Relaxed structures from a DFT study of interstitial H near the interface of HfO2 on Si(001)

They can include metastable forms and reference structures, such as a clean host or a free molecule. Learned potentials proposed many of the starting structures, and made any amorphous part.

A periodic cell (H5Hf39O90Si104, charge +1), relaxed in HSE06:
238
Lattice="10.8885 0 0 0 10.8885 0 -0.3885 -0.5417 31.6355" pbc="T T T"
O 1.333 9.358 0.188
O 1.183 4.141 0.31
Si 7.638 8.396 0.4
Si 0.163 10.487 0.406
Si 5.369 10.722 0.443
Si 2.404 3.077 0.556
Si 5.833 4.974 0.736
Si 10.868 5.191 0.659
Si 2.392 8.228 0.708
Si 7.446 3.187 0.767
Si 1.232 1.32 1.685
Si 9.328 9.488 1.701
Si 6.534 1.344 1.862
Si 9.302 4.038 1.938
Si 3.974 4.112 1.935
Si 6.691 6.804 1.899
Si 3.928 9.514 1.888
Si 1.136 6.752 1.976
Si 8.015 -0.012 3.115
Si 10.725 2.609 3.146
Si 2.547 0.025 3.177
Si 5.278 8.132 3.229
Si 10.623 8.159 3.201
Si 5.213 2.666 3.288
Si 2.585 5.449 3.273
Si 8.045 5.484 3.294
Si 9.352 1.312 4.539
Si 1.188 4.022 4.525
Si 1.151 9.531 4.513
Si 6.662 9.524 4.521
Si 3.866 1.325 4.627
Si 6.623 4.075 4.565
Si 3.906 6.815 4.618
Si 9.375 6.815 4.652
Si 5.285 -0.035 5.905
Si 10.696 -0.03 5.915
Si 2.517 2.703 5.947
Si 8 2.701 5.89
Si 5.261 5.424 5.94
Si 10.75 5.404 5.913
Si 2.51 8.178 5.907
Si 7.98 8.179 5.936
Si 1.156 1.337 7.279
Si 6.631 1.347 7.262
Si 3.893 4.065 7.298
Si 9.365 4.055 7.251
Si 1.189 6.784 7.283
Si 6.625 6.803 7.271
Si 3.9 9.512 7.255
Si 9.343 9.514 7.301
Si 2.542 -0.016 8.603
Si 7.985 0.002 8.642
Si 5.264 2.691 8.634
Si 10.703 2.707 8.633
Si 8.006 5.434 8.583
Si 5.244 8.144 8.615
Si 10.704 8.139 8.64
Si 2.532 5.424 8.656
Si 6.66 4.082 9.939
Si 3.873 1.334 9.986
Si 9.354 1.359 9.999
Si 1.169 4.05 10.017
Si 3.898 6.797 9.992
Si 9.35 6.752 9.988
Si 1.198 9.511 9.967
Si 6.577 9.531 9.967
Si 10.747 -0.003 11.321
Si 7.997 2.748 11.325
Si 5.239 5.36 11.297
Si 2.542 8.163 11.343
Si 7.97 8.154 11.272
Si 5.211 -0.021 11.355
Si 2.53 2.679 11.375
Si 10.719 5.425 11.385
Si 6.388 6.957 12.538
Si 6.575 1.423 12.606
Si 9.35 9.503 12.584
Si 3.92 4.026 12.717
Si 1.239 6.772 12.705
Si 1.184 1.324 12.775
Si 9.399 4.018 12.752
Si 3.838 9.526 12.757
H 7.255 6.125 13.617
Si 7.978 0.047 13.795
Si 10.687 8.137 13.939
Si 5.271 2.685 14.107
Si 2.632 5.412 14.071
Si 5.151 8.144 14.131
Si 2.52 -0.016 14.181
Si -0.12 2.709 14.165
Si 8.221 5.149 14.43
Si 6.685 9.582 15.132
Si 9.242 1.3 15.295
Si 1.114 9.407 15.414
Si 3.967 1.297 15.542
Si 1.314 4.088 15.497
Si 9.529 6.786 15.47
Si 6.575 3.955 15.649
Si 3.923 6.702 15.601
Si 8.096 8.335 16.441
Si 2.015 7.622 16.639
Si 10.322 10.58 16.559
Si 5.536 -0.045 16.737
Si 7.683 2.232 16.802
Si 0.392 5.856 16.75
Si 2.904 2.946 16.863
Si 5.131 5.201 17.1
O 9.165 9.474 17.181
O 6.637 1.053 17.314
O 6.947 7.653 17.309
O 4.011 4.019 17.506
O 4.969 9.878 17.937
O 10.585 0.397 18.014
H 8.376 2.782 17.988
H 2.234 8.067 18.03
O 2.319 2.287 18.225
O 0.017 5.403 18.242
O 5.708 5.754 18.516
Hf 5.973 7.984 19.055
Hf 9.231 10.216 19.317
O 7.732 8.949 19.396
Hf 1.006 1.389 19.464
O 1.678 10.288 19.533
O 3.91 7.883 19.581
Hf 3.68 9.995 19.715
O 10.575 2.822 19.778
O 8.586 6.118 19.849
O 8.09 0.879 19.89
O 4.347 1.053 19.939
O 5.989 3.002 20.049
Hf 10.124 4.837 19.987
Hf 3.966 3.159 20.27
O 10.118 8.733 20.308
O 2.503 4.55 20.503
Hf 6.848 4.931 20.483
O 5.505 9.707 20.602
O 8.523 3.757 20.684
O 6.531 7.098 20.74
O 10.496 0.364 20.771
Hf 6.256 0.868 20.789
O 2.108 1.972 21.058
O 4.832 5.043 21.078
Hf 3.344 6.606 21.153
Hf 8.392 7.834 21.176
Hf 9.219 1.984 21.396
Hf 0.862 9.567 21.48
O 0.359 5.267 21.552
O 1.529 7.635 21.583
O 2.951 10.061 21.629
O 7.636 9.876 21.88
O 7.319 1.907 22.201
O 4.063 2.864 22.273
Hf 1.668 3.806 22.302
O 4.433 7.663 22.329
O 9.152 6.346 22.419
O 6.917 4.923 22.519
O 5.243 0.438 22.644
O -0.209 2.811 22.556
Hf 3.195 0.843 22.761
Hf 5.712 9.1 22.768
O 3.049 5.434 22.944
O 10.202 8.732 22.852
Hf 0.171 6.763 23.01
O 7.434 7.955 23.243
O 1.097 -0.243 23.257
Hf 5.028 4.53 23.252
O 9.255 0.752 23.389
O 2.046 2.251 23.68
Hf 8.631 9.749 23.72
Hf 7.858 6.004 24.034
Hf 0.222 1.473 24.097
Hf 6.778 1.481 24.116
O 0.879 5.04 24.068
O 5.977 3.237 24.433
O 1.642 7.726 24.352
O 6.698 10.347 24.422
O 3.315 -0.27 24.501
O 5.758 5.99 24.526
O 9.945 6.646 24.844
O 4.995 8.584 24.763
Hf 2.625 5.995 24.962
O 3.683 4.251 25.096
O 8.565 4.414 25.229
Hf 1.67 9.571 25.28
O 0.265 2.853 25.549
O 5.137 1.317 25.602
O 8.883 9.607 25.706
O 0.746 0.397 25.795
O 8.002 1.508 25.766
Hf 10.533 4.796 25.78
O 7.672 7.043 25.849
Hf 4.794 10.259 25.91
Hf 5.698 7.248 26.114
Hf 4.407 2.995 26.402
O 3.676 6.832 26.494
O 1.428 5.661 26.556
Hf 9.432 7.767 26.578
O 0.364 8.71 26.741
O 3.068 9.486 26.794
Hf 7.824 3.281 26.868
O 5.962 4.172 26.916
O 6.243 9.184 27.056
Hf 8.041 -0.143 27.319
O 2.539 2.69 27.348
Hf 0.509 1.822 27.368
O 9.803 3.384 27.367
O 9.917 5.986 27.517
O 9.848 0.491 27.867
O 4.521 0.304 27.951
O 7.128 1.687 28.027
Hf 2.358 6.659 28.129
O 6.136 6.722 28.126
O 8.926 8.899 28.216
O 1.456 0.214 28.557
O 7.847 4.313 28.749
O 3.701 5.277 28.684
Hf -0.048 9.72 28.699
O 4.757 2.936 28.781
Hf 3.141 9.925 28.814
Hf 5.875 4.874 28.896
Hf 10.12 4.623 29.029
O 1.664 8.457 29.003
O 0.56 2.975 29.09
O 6.96 -0.456 29.19
Hf 2.534 3.613 29.163
O 1.23 5.359 29.192
Hf 6.376 8.474 29.183
Hf 5.664 1.151 29.28
O 4.399 8.445 29.259
O 7.489 7.373 30.515
O 10.228 10.243 30.526
O 4.455 -0.021 30.663
O 2.778 2.44 30.766
O 5.378 4.846 30.814
H 7.277 2.303 30.927
O 9.788 5.114 30.921
H 2.658 7.009 31.193
O 6.096 9.033 31.616

A periodic cell (H5Hf39O90Si104, net moment 1 μB), relaxed in HSE06:
238
Lattice="10.8885 0 0 0 10.8885 0 -0.3885 -0.5417 31.6355" pbc="T T T"
O 1.329 9.362 0.182
O 1.179 4.147 0.302
Si 7.633 8.401 0.4
Si 0.158 10.491 0.404
Si 5.363 10.725 0.443
Si 2.398 3.082 0.558
Si 5.826 4.981 0.735
Si 10.863 5.197 0.657
Si 2.387 8.234 0.711
Si 7.439 3.192 0.768
Si 1.225 1.325 1.685
Si 9.322 9.494 1.701
Si 6.528 1.348 1.864
Si 9.297 4.045 1.938
Si 3.967 4.118 1.936
Si 6.682 6.812 1.897
Si 3.923 9.521 1.89
Si 1.129 6.757 1.978
Si 8.01 -0.006 3.119
Si 10.719 2.616 3.149
Si 2.541 0.033 3.18
Si 5.273 8.139 3.233
Si 10.617 8.165 3.204
Si 5.206 2.672 3.29
Si 2.578 5.455 3.277
Si 8.037 5.493 3.291
Si 9.347 1.32 4.543
Si 1.182 4.028 4.531
Si 1.146 9.538 4.516
Si 6.657 9.53 4.529
Si 3.86 1.332 4.631
Si 6.617 4.086 4.565
Si 3.901 6.822 4.624
Si 9.364 6.821 4.652
Si 5.28 -0.026 5.913
Si 10.691 -0.023 5.922
Si 7.995 2.715 5.89
Si 5.256 5.431 5.947
Si 10.738 5.411 5.915
Si 2.504 8.185 5.913
Si 7.975 8.185 5.945
Si 2.513 2.709 5.955
Si 1.152 1.343 7.289
Si 6.627 1.365 7.262
Si 3.886 4.073 7.307
Si 9.359 4.062 7.263
Si 1.174 6.791 7.283
Si 6.62 6.809 7.282
Si 3.896 9.517 7.263
Si 9.338 9.523 7.31
Si 2.539 -0.011 8.614
Si 7.978 0.021 8.639
Si 5.264 2.704 8.646
Si 10.699 2.711 8.647
Si 8.003 5.44 8.6
Si 5.239 8.15 8.625
Si 2.516 5.435 8.655
Si 10.696 8.144 8.652
Si 3.876 1.341 9.995
Si 9.351 1.362 10.013
Si 1.165 4.058 10.028
Si 6.654 4.092 9.961
Si 3.887 6.793 9.991
Si 9.344 6.762 10.008
Si 1.196 9.514 9.979
Si 6.585 9.546 9.96
Si -0.14 -0.001 11.338
Si 8.005 2.76 11.343
Si 5.234 5.393 11.297
Si 7.945 8.168 11.268
Si 5.215 -0.02 11.359
Si 2.534 2.687 11.383
Si 10.707 5.42 11.403
Si 2.545 8.164 11.351
Si 6.402 6.96 12.546
Si 6.58 1.424 12.614
Si 9.347 9.491 12.584
Si 3.937 4.033 12.715
Si 1.241 6.768 12.712
Si 1.202 1.322 12.789
Si 9.413 4.005 12.791
Si 3.848 9.523 12.765
H 7.298 6.068 13.562
Si 7.987 0.044 13.799
Si 10.679 8.122 13.947
Si 5.279 2.69 14.117
Si 2.646 5.41 14.079
Si 5.165 8.139 14.106
Si 2.534 -0.019 14.178
Si -0.103 2.703 14.176
Si 8.277 5.075 14.501
Si 6.69 9.57 15.126
Si 9.244 1.306 15.296
Si 1.122 9.4 15.402
Si 1.325 4.094 15.515
Si 9.546 6.752 15.486
Si 3.981 1.291 15.554
Si 3.954 6.705 15.595
Si 6.599 3.928 15.668
Si 8.115 8.322 16.423
Si 10.329 10.576 16.544
Si 2.051 7.633 16.634
Si 5.553 -0.066 16.741
Si 7.676 2.209 16.815
Si 0.423 5.881 16.764
Si 2.923 2.951 16.875
Si 5.155 5.187 17.097
O 9.173 9.472 17.183
O 6.972 7.651 17.315
O 6.663 1.002 17.356
O 4.029 4.018 17.547
O 4.98 9.853 17.949
O 10.597 0.394 18.008
H 8.387 2.762 17.991
H 2.276 8.116 18.012
O 2.351 2.302 18.26
O 0.057 5.427 18.266
O 5.734 5.748 18.52
Hf 5.98 7.98 19.033
Hf 9.232 10.213 19.298
Hf 1.004 1.383 19.449
O 7.728 8.955 19.405
O 1.682 10.286 19.538
O 3.916 7.873 19.586
Hf 3.685 9.984 19.707
O 10.581 2.822 19.779
O 8.095 0.872 19.896
O 4.339 1.046 19.942
O 8.592 6.124 19.851
O 5.979 2.995 20.047
Hf 10.131 4.84 19.975
Hf 3.95 3.155 20.227
O 10.117 8.736 20.303
O 2.496 4.549 20.499
Hf 6.843 4.936 20.459
O 5.499 9.712 20.614
O 8.517 3.756 20.66
O 6.531 7.101 20.736
O 10.498 0.364 20.767
Hf 6.254 0.876 20.78
O 2.099 1.965 21.056
O 4.827 5.043 21.061
Hf 3.345 6.603 21.143
Hf 8.39 7.833 21.168
Hf 9.219 1.989 21.38
Hf 0.861 9.568 21.472
O 0.355 5.262 21.553
O 1.525 7.634 21.58
O 2.95 10.058 21.63
O 7.627 9.875 21.889
O 7.322 1.913 22.194
O 4.049 2.871 22.251
Hf 1.672 3.798 22.291
O 4.432 7.656 22.329
O 9.149 6.344 22.421
O 6.911 4.926 22.505
O 5.246 0.453 22.644
O -0.21 2.807 22.555
Hf 3.199 0.851 22.741
O 10.195 8.728 22.849
Hf 5.708 9.098 22.756
O 3.047 5.43 22.939
Hf 0.169 6.759 23.003
Hf 5.024 4.524 23.23
O 7.427 7.951 23.244
O 1.089 -0.253 23.26
O 9.247 0.749 23.394
O 2.047 2.244 23.677
Hf 8.627 9.745 23.714
Hf 7.85 6.001 24.023
Hf 0.219 1.47 24.088
Hf 6.778 1.478 24.102
O 0.878 5.038 24.066
O 1.642 7.723 24.349
O 5.972 3.232 24.416
O 6.687 10.346 24.425
O 3.317 -0.269 24.491
O 5.751 5.981 24.521
O 9.944 6.643 24.843
O 4.989 8.578 24.76
Hf 2.624 5.99 24.953
O 3.677 4.244 25.091
O 8.561 4.411 25.225
Hf 1.67 9.574 25.264
O 0.259 2.85 25.543
O 5.136 1.318 25.602
O 8.873 9.603 25.704
O 0.746 0.397 25.792
O 7.996 1.505 25.766
Hf 10.53 4.795 25.774
O 7.669 7.036 25.846
Hf 4.795 10.258 25.897
Hf 5.694 7.243 26.106
Hf 4.401 2.992 26.396
O 3.673 6.826 26.491
O 1.426 5.657 26.552
Hf 9.429 7.765 26.571
O 0.359 8.711 26.731
O 3.067 9.486 26.785
Hf 7.821 3.277 26.862
O 5.958 4.166 26.91
O 6.24 9.18 27.053
Hf 8.035 -0.146 27.313
O 2.534 2.686 27.345
Hf 0.505 1.82 27.36
O 9.799 3.381 27.363
O 9.915 5.985 27.514
O 4.52 0.302 27.947
O 9.845 0.488 27.861
O 7.128 1.685 28.029
Hf 2.355 6.654 28.121
O 6.13 6.719 28.124
O 8.924 8.896 28.212
O 1.453 0.211 28.553
O 7.843 4.313 28.744
O 3.696 5.272 28.679
Hf -0.052 9.717 28.694
O 4.754 2.933 28.781
Hf 3.138 9.923 28.802
Hf 5.871 4.87 28.893
Hf 10.116 4.621 29.025
O 1.659 8.453 28.992
O 0.555 2.972 29.086
O 6.956 -0.46 29.185
Hf 2.528 3.609 29.162
O 1.227 5.355 29.187
Hf 6.37 8.471 29.18
Hf 5.661 1.148 29.278
O 4.393 8.442 29.254
O 7.485 7.377 30.513
O 10.226 10.243 30.519
O 4.451 -0.02 30.659
O 2.772 2.442 30.765
O 5.376 4.848 30.809
H 7.264 2.308 30.926
O 9.786 5.118 30.915
H 2.652 7.013 31.195
O 6.09 9.037 31.609

A periodic cell (H5Hf39O90Si104, net moment 1 μB), relaxed in HSE06:
238
Lattice="10.8885 0 0 0 10.8885 0 -0.3885 -0.5417 31.6355" pbc="T T T"
O 1.322 9.331 0.182
O 1.179 4.117 0.299
Si 7.632 8.373 0.391
Si 0.161 10.467 0.406
Si 5.364 10.703 0.437
Si 2.401 3.056 0.547
Si 5.827 4.953 0.736
Si 10.867 5.169 0.659
Si 2.386 8.206 0.705
Si 7.44 3.164 0.763
Si 1.234 1.296 1.684
Si 9.323 9.463 1.694
Si 6.533 1.317 1.857
Si 9.301 4.011 1.934
Si 3.97 4.084 1.931
Si 6.69 6.78 1.898
Si 3.926 9.489 1.883
Si 1.136 6.725 1.976
Si 8.011 -0.042 3.113
Si 10.722 2.582 3.145
Si 2.545 -0.003 3.177
Si 5.274 8.105 3.227
Si 10.617 8.13 3.197
Si 5.206 2.634 3.281
Si 2.581 5.419 3.272
Si 8.043 5.455 3.294
Si 9.35 1.281 4.537
Si 1.186 3.992 4.527
Si 1.149 9.498 4.51
Si 6.661 9.492 4.524
Si 3.867 1.293 4.628
Si 6.618 4.038 4.559
Si 3.905 6.782 4.618
Si 9.375 6.785 4.652
Si 5.283 -0.069 5.91
Si 10.69 -0.065 5.912
Si 2.516 2.67 5.947
Si 7.991 2.663 5.889
Si 5.26 5.384 5.937
Si 10.75 5.375 5.918
Si 2.506 8.142 5.906
Si 7.978 8.144 5.94
Si 9.351 4.026 7.243
Si 1.151 1.302 7.273
Si 6.633 1.304 7.274
Si 3.892 4.029 7.302
Si 1.194 6.748 7.294
Si 6.625 6.758 7.268
Si 3.9 9.47 7.255
Si 9.344 9.478 7.306
Si 2.536 -0.057 8.594
Si 5.267 2.658 8.64
Si 10.687 2.672 8.614
Si 8.005 5.398 8.596
Si 5.241 8.09 8.61
Si 10.701 8.1 8.649
Si 7.978 -0.053 8.659
Si 2.544 5.392 8.671
Si 3.871 1.286 9.973
Si 9.35 1.33 9.993
Si 1.144 4.017 9.994
Si 6.65 4.053 9.956
Si 3.926 6.746 10.019
Si 9.345 6.723 10.006
Si 6.591 9.435 9.975
Si 1.202 9.474 9.971
Si 5.206 -0.105 11.313
Si 10.742 -0.032 11.312
Si 2.496 2.635 11.329
Si 8.011 2.73 11.328
Si 2.553 8.12 11.344
Si 7.932 8.05 11.336
Si 5.296 5.364 11.355
Si 10.707 5.378 11.39
Si 6.578 1.337 12.532
Si 3.876 3.994 12.64
Si 9.342 9.465 12.554
Si 1.236 6.741 12.704
Si 1.177 1.296 12.767
Si 9.357 4.032 12.793
Si 6.614 6.694 12.789
Si 3.873 9.455 12.764
Si 7.972 0.004 13.78
Si 5.127 2.507 13.933
Si 10.704 8.151 13.923
Si 2.643 5.375 14.063
Si 5.219 8.062 14.112
Si 2.524 -0.062 14.163
Si -0.124 2.7 14.155
Si 8.039 5.4 14.198
H 5.989 3.455 14.787
Si 6.675 9.567 15.143
Si 9.227 1.289 15.256
Si 9.496 6.795 15.382
Si 1.122 9.397 15.406
Si 3.929 1.259 15.538
Si 1.314 4.075 15.501
Si 3.943 6.677 15.584
Si 7.094 4.368 16.098
Si 8.113 8.335 16.436
Si 10.328 10.588 16.536
Si 2.009 7.585 16.607
Si 5.544 -0.021 16.723
Si 0.341 5.858 16.689
Si 7.756 2.25 16.833
Si 2.947 2.972 16.862
Si 5.185 5.26 17.142
O 9.177 9.487 17.191
O 6.604 1.128 17.271
O 6.984 7.664 17.352
O 4.104 4.01 17.481
O 10.605 0.424 17.99
H 8.549 2.515 18.049
H 2.232 8.013 18.005
O 4.997 9.917 17.958
O -0.023 5.432 18.203
O 2.384 2.344 18.263
O 5.618 5.852 18.607
Hf 5.974 8.024 19.062
Hf 9.242 10.243 19.294
Hf 1.011 1.423 19.437
O 7.735 8.993 19.423
O 1.684 10.326 19.527
O 3.897 7.937 19.599
Hf 3.683 10.03 19.707
O 10.583 2.856 19.774
O 8.089 0.89 19.903
Hf 10.113 4.875 19.95
O 8.576 6.165 19.867
O 4.351 1.087 19.962
O 5.986 3.05 20.05
Hf 3.963 3.189 20.241
O 10.126 8.769 20.3
O 2.506 4.587 20.491
Hf 6.838 4.979 20.491
O 5.497 9.745 20.623
O 8.515 3.79 20.655
O 10.503 0.402 20.758
Hf 6.257 0.894 20.8
O 6.528 7.156 20.776
O 2.097 2.002 21.051
O 4.827 5.078 21.103
Hf 3.342 6.638 21.145
Hf 8.397 7.876 21.182
Hf 9.218 2.023 21.376
O 0.346 5.294 21.53
Hf 0.86 9.601 21.47
O 1.521 7.666 21.583
O 2.943 10.098 21.627
O 7.615 9.911 21.906
O 7.323 1.945 22.202
O 4.053 2.894 22.258
Hf 1.66 3.831 22.278
O 4.415 7.691 22.341
O 9.143 6.371 22.428
O 6.915 4.941 22.525
O -0.217 2.838 22.553
O 5.246 0.477 22.66
Hf 3.199 0.881 22.747
O 10.183 8.755 22.839
Hf 5.709 9.118 22.767
O 3.032 5.458 22.94
Hf 0.162 6.784 22.998
Hf 5.014 4.553 23.244
O 1.084 -0.227 23.261
O 7.432 7.983 23.264
O 9.248 0.776 23.395
O 2.04 2.278 23.669
Hf 8.625 9.775 23.727
Hf 7.851 6.028 24.035
Hf 0.217 1.498 24.086
Hf 6.773 1.504 24.11
O 0.865 5.065 24.06
O 1.632 7.751 24.35
O 5.957 3.253 24.432
O 6.685 10.373 24.441
O 3.313 -0.24 24.496
O 5.75 6.01 24.526
O 9.94 6.668 24.846
O 4.988 8.601 24.766
Hf 2.613 6.018 24.953
O 3.672 4.276 25.091
O 8.558 4.433 25.233
Hf 1.667 9.599 25.267
O 0.26 2.875 25.544
O 5.135 1.339 25.614
O 8.87 9.623 25.714
O 0.739 0.421 25.79
O 7.994 1.527 25.771
Hf 10.527 4.817 25.775
O 7.665 7.055 25.86
Hf 4.793 10.28 25.904
Hf 5.69 7.265 26.114
Hf 4.404 3.02 26.392
O 3.669 6.847 26.492
O 1.422 5.679 26.554
Hf 9.427 7.782 26.578
O 0.355 8.735 26.733
O 3.063 9.506 26.786
Hf 7.822 3.294 26.87
O 5.961 4.186 26.917
O 6.234 9.195 27.062
Hf 8.033 -0.131 27.323
O 2.535 2.705 27.342
Hf 0.504 1.837 27.36
O 9.801 3.398 27.366
O 9.915 6.003 27.519
O 9.843 0.507 27.867
O 4.52 0.311 27.955
O 7.127 1.698 28.038
Hf 2.36 6.669 28.128
O 6.125 6.731 28.127
O 8.923 8.914 28.218
O 1.453 0.227 28.552
O 3.7 5.283 28.679
Hf -0.051 9.733 28.692
O 4.754 2.944 28.778
O 7.845 4.325 28.751
Hf 3.136 9.935 28.806
Hf 5.874 4.883 28.899
Hf 10.121 4.634 29.027
O 1.656 8.466 28.993
O 0.559 2.985 29.087
O 6.953 -0.45 29.195
Hf 2.534 3.618 29.161
O 1.232 5.367 29.191
O 4.381 8.442 29.248
Hf 6.361 8.48 29.187
Hf 5.66 1.16 29.285
O 7.48 7.356 30.502
O 10.233 10.239 30.525
O 4.449 -0.031 30.66
O 2.774 2.429 30.753
O 5.369 4.835 30.814
H 7.266 2.284 30.92
O 9.789 5.106 30.922
H 2.648 6.988 31.185
O 6.087 9.011 31.597

A periodic cell (H5Hf39O90Si104, charge -1), relaxed in HSE06:
238
Lattice="10.8885 0 0 0 10.8885 0 -0.3885 -0.5417 31.6355" pbc="T T T"
O 1.344 9.347 0.181
O 1.195 4.133 0.3
Si 7.642 8.384 0.397
Si 0.174 10.475 0.41
Si 5.375 10.713 0.448
Si 2.413 3.066 0.559
Si 5.842 4.964 0.74
Si 10.878 5.179 0.665
Si 2.402 8.219 0.717
Si 7.455 3.175 0.77
Si 1.244 1.306 1.696
Si 9.336 9.473 1.703
Si 6.547 1.329 1.868
Si 9.315 4.023 1.946
Si 3.986 4.096 1.94
Si 6.704 6.791 1.907
Si 3.94 9.502 1.899
Si 1.147 6.738 1.983
Si 8.027 -0.027 3.126
Si 2.56 0.011 3.194
Si 10.737 2.596 3.161
Si 5.292 8.118 3.243
Si 10.634 8.144 3.213
Si 5.226 2.649 3.297
Si 2.597 5.434 3.284
Si 8.059 5.467 3.309
Si 1.205 4.007 4.543
Si 1.165 9.512 4.532
Si 6.678 9.508 4.54
Si 3.885 1.309 4.645
Si 9.365 1.295 4.555
Si 6.638 4.053 4.583
Si 3.922 6.795 4.635
Si 9.392 6.797 4.67
Si 5.302 -0.052 5.932
Si 10.707 -0.048 5.934
Si 8.014 2.678 5.918
Si 10.769 5.389 5.939
Si 2.528 8.158 5.931
Si 2.537 2.688 5.967
Si 5.278 5.402 5.961
Si 7.996 8.163 5.957
Si 1.174 1.318 7.293
Si 6.649 1.322 7.302
Si 3.917 4.039 7.329
Si 9.377 4.043 7.277
Si 1.215 6.762 7.319
Si 6.644 6.782 7.29
Si 3.917 9.491 7.284
Si 9.361 9.495 7.329
Si 2.564 -0.023 8.627
Si 10.724 2.688 8.648
Si 8.016 5.416 8.618
Si 5.262 8.115 8.641
Si 7.998 -0.037 8.69
Si 5.29 2.674 8.677
Si 2.568 5.407 8.699
Si 10.721 8.118 8.672
Si 3.904 1.308 10.024
Si 9.391 1.333 10.02
Si 1.183 4.032 10.043
Si 6.672 4.071 9.988
Si 9.362 6.741 10.026
Si 3.944 6.77 10.05
Si 1.224 9.495 9.991
Si 6.615 9.453 10.019
Si -0.122 -0.03 11.345
Si 8.071 2.751 11.33
Si 5.224 -0.102 11.359
Si 2.551 2.663 11.393
Si 5.315 5.387 11.379
Si 10.731 5.404 11.406
Si 2.56 8.139 11.367
Si 7.965 8.075 11.363
H 5.347 2.591 11.595
Si 6.408 1.587 12.456
Si 9.334 9.508 12.601
Si 3.979 3.985 12.704
Si 1.248 6.757 12.727
Si 1.194 1.322 12.79
Si 9.386 4.051 12.797
Si 6.625 6.727 12.802
Si 3.884 9.461 12.789
Si 7.916 0.121 13.679
Si 10.687 8.145 13.931
Si 2.66 5.396 14.056
Si 5.23 8.083 14.147
Si 2.549 -0.031 14.184
Si -0.122 2.715 14.178
Si 5.265 2.7 14.193
Si 7.996 5.362 14.196
Si 6.695 9.637 15.101
Si 9.206 1.294 15.242
Si 9.463 6.777 15.388
Si 1.107 9.42 15.403
Si 1.32 4.104 15.504
Si 3.951 1.302 15.589
Si 6.601 4.028 15.625
Si 3.914 6.712 15.615
Si 8.103 8.369 16.39
Si 10.307 -0.278 16.524
Si 1.978 7.619 16.628
Si 5.56 -0.017 16.735
Si 0.33 5.874 16.695
Si 7.691 2.276 16.757
Si 2.913 2.98 16.894
Si 5.145 5.213 17.098
O 9.169 9.496 17.188
O 6.643 1.101 17.32
O 6.984 7.682 17.31
O 4.039 4.025 17.589
H 8.412 2.792 17.947
O 10.586 0.426 17.999
H 2.171 8.055 18.029
O 5.019 9.895 17.968
O -0.036 5.427 18.208
O 2.356 2.362 18.31
O 5.734 5.779 18.526
Hf 5.977 8.009 19.004
Hf 9.22 10.235 19.282
Hf 0.984 1.401 19.435
O 7.714 8.983 19.411
O 1.675 10.311 19.534
O 3.908 7.908 19.576
Hf 3.681 10.01 19.696
O 10.567 2.845 19.783
O 8.076 0.891 19.893
O 4.314 1.078 19.942
Hf 10.109 4.865 19.947
O 8.574 6.157 19.859
O 5.952 3.023 20.049
Hf 3.916 3.185 20.173
O 10.103 8.763 20.3
Hf 6.819 4.973 20.439
O 2.472 4.583 20.485
O 8.493 3.782 20.631
O 5.482 9.757 20.63
O 6.512 7.139 20.733
O 10.483 0.388 20.763
Hf 6.233 0.927 20.771
O 4.804 5.077 21.044
O 2.071 1.988 21.053
Hf 3.336 6.635 21.129
Hf 8.371 7.859 21.163
Hf 9.206 2.021 21.36
O 0.33 5.284 21.537
Hf 0.849 9.593 21.463
O 1.509 7.658 21.573
O 2.937 10.088 21.624
O 7.616 9.89 21.897
O 7.316 1.947 22.188
O 4.014 2.91 22.223
Hf 1.657 3.82 22.272
O 4.414 7.685 22.325
O 9.132 6.368 22.425
O 6.889 4.953 22.492
O 5.238 0.502 22.644
O -0.231 2.829 22.553
Hf 3.19 0.888 22.721
Hf 5.697 9.126 22.744
O 10.183 8.748 22.849
O 3.03 5.457 22.928
Hf 0.153 6.777 22.992
Hf 5.002 4.544 23.207
O 7.407 7.968 23.249
O 1.072 -0.236 23.258
O 9.226 0.769 23.403
O 2.031 2.268 23.669
Hf 8.614 9.761 23.712
Hf 7.831 6.017 24.017
Hf 0.205 1.49 24.079
Hf 6.772 1.498 24.093
O 0.863 5.059 24.059
O 1.632 7.743 24.343
O 5.941 3.243 24.392
O 6.666 10.368 24.421
O 3.31 -0.24 24.481
O 5.733 5.994 24.518
O 9.934 6.659 24.842
O 4.974 8.593 24.759
Hf 2.61 6.009 24.943
O 3.659 4.263 25.082
O 8.546 4.424 25.225
Hf 1.663 9.598 25.249
O 0.247 2.867 25.539
O 5.135 1.338 25.614
O 8.849 9.616 25.706
O 0.736 0.417 25.786
O 7.979 1.52 25.771
Hf 10.517 4.813 25.768
O 7.656 7.046 25.846
Hf 4.789 10.276 25.888
Hf 5.682 7.259 26.101
Hf 4.391 3.013 26.385
O 1.416 5.671 26.546
O 3.663 6.836 26.489
Hf 9.419 7.779 26.566
O 0.344 8.734 26.717
O 3.058 9.503 26.774
Hf 7.815 3.287 26.868
O 5.953 4.173 26.907
O 6.227 9.192 27.053
Hf 8.023 -0.135 27.319
O 2.527 2.698 27.342
Hf 0.497 1.832 27.354
O 9.794 3.395 27.363
O 9.907 6 27.515
O 9.837 0.501 27.861
O 4.515 0.308 27.952
O 7.129 1.696 28.044
Hf 2.35 6.659 28.119
O 6.118 6.727 28.122
O 8.918 8.908 28.213
O 1.448 0.221 28.546
O 7.838 4.325 28.746
O 3.691 5.276 28.68
Hf -0.058 9.727 28.687
O 4.748 2.94 28.779
Hf 3.131 9.928 28.791
Hf 5.864 4.877 28.895
Hf 10.113 4.631 29.026
O 1.65 8.457 28.977
O 0.55 2.978 29.085
O 6.948 -0.456 29.186
Hf 2.524 3.61 29.164
O 1.223 5.36 29.184
O 4.379 8.444 29.249
Hf 6.359 8.475 29.186
Hf 5.653 1.155 29.285
O 7.484 7.366 30.504
O 10.242 10.233 30.524
O 4.462 -0.023 30.666
O 2.775 2.431 30.757
O 5.384 4.84 30.813
H 7.277 2.293 30.926
O 9.797 5.104 30.922
H 2.665 7.003 31.195
O 6.095 9.02 31.6
